Relaxed crystal structures

RbFePdF6 (Pmmm), relaxed in r2SCAN+U:
{"group": "Pmmm", "cell": {"a": 5.819, "b": 5.805, "c": 4.147}, "sites": [["Fe", "1a", 0, 0, 0], ["Pd", "1f", 0.5, 0.5, 0], ["Rb", "1d", 0.5, 0, 0.5], ["F", "1c", 0, 0, 0.5], ["F", "1h", 0.5, 0.5, 0.5], ["F", "4y", 0.2392, 0.2264, 0]]}

CsFePdF6 (Pmmm), relaxed in r2SCAN+U:
{"group": "Pmmm", "cell": {"a": 5.96, "b": 5.805, "c": 4.193}, "sites": [["Fe", "1a", 0, 0, 0], ["Pd", "1f", 0.5, 0.5, 0], ["Cs", "1d", 0.5, 0, 0.5], ["F", "1c", 0, 0, 0.5], ["F", "1h", 0.5, 0.5, 0.5], ["F", "4y", 0.23, 0.2328, 0]]}
